Relaxed structures: Fm-3m CaTe(100) on Pmn21 Cu2HgSiS4(110)

6 cells of CaTe(100) on 2 of Cu2HgSiS4(110), with [001] along [001]; the film is strained by +4.1% and −1.7% in the plane and −0.2% along its normal. The learned potential PET-MAD placed the film on the substrate, for up to three pairs of terminations. DFT then relaxed up to 6 Å on each side of the interface, with the rest of the substrate held and the rest of the film rigid, and the same atoms of each slab alone.

The interface (36 Ca, 40 Cu, 20 Hg, 80 S, 20 Si and 36 Te atoms), relaxed in r2SCAN+rVV10:
232
Lattice="6.249 0 0 0 19.8666 0 0 0 56" pbc="T T F"
S 2.653 6.354 7.133
S 2.653 16.288 7.133
Hg 0.293 6.778 7.649
S 5.318 8.932 7.629
Hg 0.293 16.711 7.649
S 5.318 18.866 7.629
Cu 3.236 8.271 8.125
Cu 3.236 18.204 8.125
S 2.356 3.084 8.245
S 2.356 13.018 8.245
Si 3.094 4.982 8.727
Si 3.094 14.915 8.727
S 5.25 4.908 8.825
S 5.25 14.841 8.825
Cu 0.268 3.074 8.925
Cu 0.268 13.007 8.925
S 2.049 9.687 9.332
S 2.049 19.62 9.332
Si 6.173 9.505 9.498
Si 6.173 19.438 9.498
S 5.309 1.482 9.871
Cu 3.021 1.746 9.941
S 5.309 11.416 9.871
Cu 3.021 11.68 9.941
S 2.293 5.674 10.622
Cu 0.012 5.895 10.64
S 2.293 15.607 10.622
Cu 0.012 15.828 10.64
Hg 3.151 8.056 11.08
S 5.701 8.095 11.061
Hg 3.151 17.989 11.08
S 5.701 18.029 11.061
Hg 0.061 2.349 12.092
S 2.575 2.302 12.101
S 2.575 12.236 12.101
Hg 0.061 12.282 12.092
Cu 3.132 4.486 12.396
Cu 3.132 14.419 12.396
S 5.402 4.717 12.465
S 5.402 14.65 12.465
Cu 0.008 8.818 13.145
Cu 0.008 18.752 13.145
S 2.277 8.924 13.361
S 2.277 18.857 13.361
Si 3.1 0.942 13.67
Si 3.1 10.875 13.67
S 5.23 0.814 13.821
S 5.23 10.747 13.821
S 2.106 5.47 14.188
S 2.106 15.403 14.188
Si 6.225 5.343 14.338
Si 6.225 15.276 14.338
S 5.402 7.294 14.647
S 5.402 17.227 14.647
Cu 3.132 7.399 14.863
Cu 3.132 17.332 14.863
S 2.277 1.568 15.544
S 2.277 11.501 15.544
Cu 0.008 1.798 15.612
Cu 0.008 11.732 15.612
S 5.702 3.997 15.927
S 5.702 13.931 15.927
Hg 3.166 3.953 15.979
Hg 3.166 13.886 15.979
Hg 0.042 8.116 16.928
Hg 0.042 18.049 16.928
S 2.578 8.071 16.981
S 2.578 18.005 16.981
Cu 3.132 0.337 17.295
Cu 3.132 10.27 17.295
S 5.402 0.568 17.363
S 5.402 10.501 17.363
Cu 0.008 4.669 18.044
Cu 0.008 14.603 18.044
S 2.277 4.775 18.26
S 2.277 14.708 18.26
Si 3.1 6.726 18.569
Si 3.1 16.659 18.569
S 5.23 6.598 18.72
S 5.23 16.532 18.72
S 2.106 1.321 19.086
S 2.106 11.255 19.086
Si 6.225 1.194 19.237
Si 6.225 11.127 19.237
S 5.402 3.145 19.546
S 5.402 13.078 19.546
Cu 3.132 3.25 19.762
Cu 3.132 13.184 19.762
S 2.277 7.352 20.443
S 2.277 17.285 20.443
Cu 0.008 7.583 20.511
Cu 0.008 17.516 20.511
S 5.702 9.782 20.826
S 5.702 19.715 20.826
Hg 3.166 9.737 20.878
Hg 3.166 19.67 20.878
Hg 0.042 3.967 21.827
Hg 0.042 13.9 21.827
S 2.578 3.922 21.88
S 2.578 13.855 21.88
Cu 3.132 6.121 22.194
Cu 3.132 16.055 22.194
S 5.402 6.352 22.262
S 5.402 16.285 22.262
Cu 0.008 0.52 22.943
Cu 0.008 10.454 22.943
S 2.277 0.626 23.159
S 2.277 10.559 23.159
Si 3.1 2.577 23.468
Si 3.1 12.51 23.468
S 5.23 2.449 23.619
S 5.23 12.383 23.619
S 2.106 7.106 23.985
S 2.106 17.039 23.985
Si 6.225 6.978 24.136
Si 6.225 16.911 24.136
S 5.402 8.929 24.445
S 5.402 18.862 24.445
Cu 3.132 9.034 24.661
Cu 3.132 18.968 24.661
S 2.277 3.203 25.342
S 2.277 13.136 25.342
Cu 0.008 3.434 25.41
Cu 0.008 13.367 25.41
Hg 3.216 5.553 25.696
S 5.735 5.632 25.731
Hg 3.16 15.518 25.737
S 5.674 15.56 25.728
Hg 0.181 9.722 26.692
S 2.736 9.714 26.806
S 2.408 19.623 26.764
Hg 6.097 19.636 26.841
Cu 3.038 1.941 27.111
S 5.306 2.203 27.085
Cu 3.249 11.941 27.084
S 5.521 12.119 27.14
Cu 0.092 6.228 27.853
S 2.377 6.435 27.979
Cu 5.985 16.134 27.961
S 2.061 16.296 27.964
Si 3.358 8.32 28.33
Si 2.835 18.241 28.346
S 5.492 8.212 28.549
S 4.962 18.105 28.571
Cu 3.434 14.807 28.838
S 1.958 2.923 28.874
S 2.261 12.901 28.896
Si 6.022 2.881 28.987
Cu 3.308 4.704 29.014
Si 0.099 12.759 29.013
S 5.476 4.836 29.457
S 5.486 14.627 29.617
S 2.669 8.874 30.248
S 1.806 18.767 30.158
S 5.251 1.488 30.441
Cu 0.402 9.048 30.354
Hg 3.394 11.341 30.503
S 6.032 11.261 30.451
Cu 5.763 19.099 30.457
Hg 2.626 1.257 30.62
Ca 4.454 15.116 32.793
Te 4.652 18.401 32.8
Ca 3.914 8.373 32.937
Te 1.313 15.047 32.919
Ca 1.009 5.222 32.963
Te 4.135 5.179 32.974
Te 0.738 8.459 33.003
Ca 1.5 18.235 32.953
Te 1.5 1.916 33.12
Ca 4.633 1.96 33.121
Ca 0.824 11.822 33.066
Te 3.917 11.829 33.212
Te 1.097 5.137 36.134
Ca 4.22 5.182 36.131
Te 4.108 8.473 36.149
Ca 1.213 15.081 36.095
Te 4.339 15.089 36.084
Te 1.324 18.393 36.127
Ca 4.452 18.367 36.096
Ca 1.319 1.809 36.237
Te 4.443 1.815 36.204
Ca 0.986 8.46 36.169
Te 1 11.76 36.196
Ca 4.132 11.766 36.276
Te 1.155 1.834 39.324
Ca 4.28 1.834 39.324
Ca 1.155 5.145 39.324
Te 4.28 5.145 39.324
Te 1.155 8.456 39.324
Ca 4.28 8.456 39.324
Ca 1.155 11.767 39.324
Te 4.28 11.767 39.324
Te 1.155 15.078 39.324
Ca 4.28 15.078 39.324
Ca 1.155 18.389 39.324
Te 4.28 18.389 39.324
Ca 1.155 1.834 42.498
Te 4.28 1.834 42.498
Te 1.155 5.145 42.498
Ca 4.28 5.145 42.498
Ca 1.155 8.456 42.498
Te 4.28 8.456 42.498
Te 1.155 11.767 42.498
Ca 4.28 11.767 42.498
Ca 1.155 15.078 42.498
Te 4.28 15.078 42.498
Te 1.155 18.389 42.498
Ca 4.28 18.389 42.498
Te 1.16 1.836 45.641
Te 4.285 5.147 45.641
Te 1.16 8.458 45.641
Te 4.285 11.769 45.641
Te 1.16 15.08 45.641
Te 4.285 18.391 45.641
Ca 4.286 1.84 45.694
Ca 1.161 5.151 45.694
Ca 4.286 8.462 45.694
Ca 1.161 11.773 45.694
Ca 4.286 15.084 45.694
Ca 1.161 18.395 45.694
Ca 1.161 1.835 48.722
Ca 4.285 5.146 48.722
Ca 1.161 8.458 48.722
Ca 4.285 11.769 48.722
Ca 1.161 15.08 48.722
Ca 4.285 18.391 48.722
Te 4.285 1.835 48.886
Te 1.16 5.147 48.886
Te 4.285 8.458 48.886
Te 1.16 11.769 48.886
Te 4.285 15.08 48.886
Te 1.16 18.391 48.886

The strained slab of Fm-3m CaTe(100) alone (36 Ca and 36 Te atoms), relaxed in r2SCAN+rVV10:
72
Lattice="6.249 0 0 0 19.8666 0 0 0 30.24" pbc="T T F"
Te 1.157 1.835 7.145
Te 4.281 5.146 7.145
Te 1.157 8.457 7.145
Te 4.281 11.769 7.145
Te 1.157 15.08 7.145
Te 4.281 18.391 7.145
Ca 4.281 1.833 7.309
Ca 1.157 5.145 7.309
Ca 4.281 8.456 7.309
Ca 1.157 11.767 7.309
Ca 4.281 15.078 7.309
Ca 1.157 18.389 7.309
Ca 1.156 1.834 10.337
Ca 4.28 5.145 10.337
Ca 1.156 8.456 10.337
Ca 4.28 11.767 10.337
Ca 1.156 15.078 10.337
Ca 4.28 18.389 10.337
Te 4.28 1.835 10.39
Te 1.155 5.146 10.39
Te 4.28 8.457 10.39
Te 1.155 11.768 10.39
Te 4.28 15.079 10.39
Te 1.155 18.391 10.39
Te 1.153 1.833 13.532
Ca 4.278 1.833 13.532
Ca 1.153 5.144 13.532
Te 4.278 5.144 13.532
Te 1.153 8.455 13.532
Ca 4.278 8.455 13.532
Ca 1.153 11.766 13.532
Te 4.278 11.766 13.532
Te 1.153 15.077 13.532
Ca 4.278 15.077 13.532
Ca 1.153 18.389 13.532
Te 4.278 18.389 13.532
Ca 1.153 1.833 16.707
Te 4.278 1.833 16.707
Te 1.153 5.144 16.707
Ca 4.278 5.144 16.707
Ca 1.153 8.455 16.707
Te 4.278 8.455 16.707
Te 1.153 11.766 16.707
Ca 4.278 11.766 16.707
Ca 1.153 15.077 16.707
Te 4.278 15.077 16.707
Te 1.153 18.389 16.707
Ca 4.278 18.389 16.707
Te 1.158 1.835 19.849
Te 4.283 5.146 19.849
Te 1.158 8.457 19.849
Te 4.283 11.768 19.849
Te 1.158 15.079 19.849
Te 4.283 18.39 19.849
Ca 4.284 1.839 19.902
Ca 1.159 5.15 19.902
Ca 4.284 8.461 19.902
Ca 1.159 11.772 19.902
Ca 4.284 15.083 19.902
Ca 1.159 18.395 19.902
Ca 1.159 1.835 22.931
Ca 4.283 5.146 22.931
Ca 1.159 8.457 22.931
Ca 4.283 11.768 22.931
Ca 1.159 15.079 22.931
Ca 4.283 18.39 22.931
Te 4.283 1.835 23.095
Te 1.158 5.146 23.095
Te 4.283 8.457 23.095
Te 1.158 11.768 23.095
Te 4.283 15.079 23.095
Te 1.158 18.39 23.095
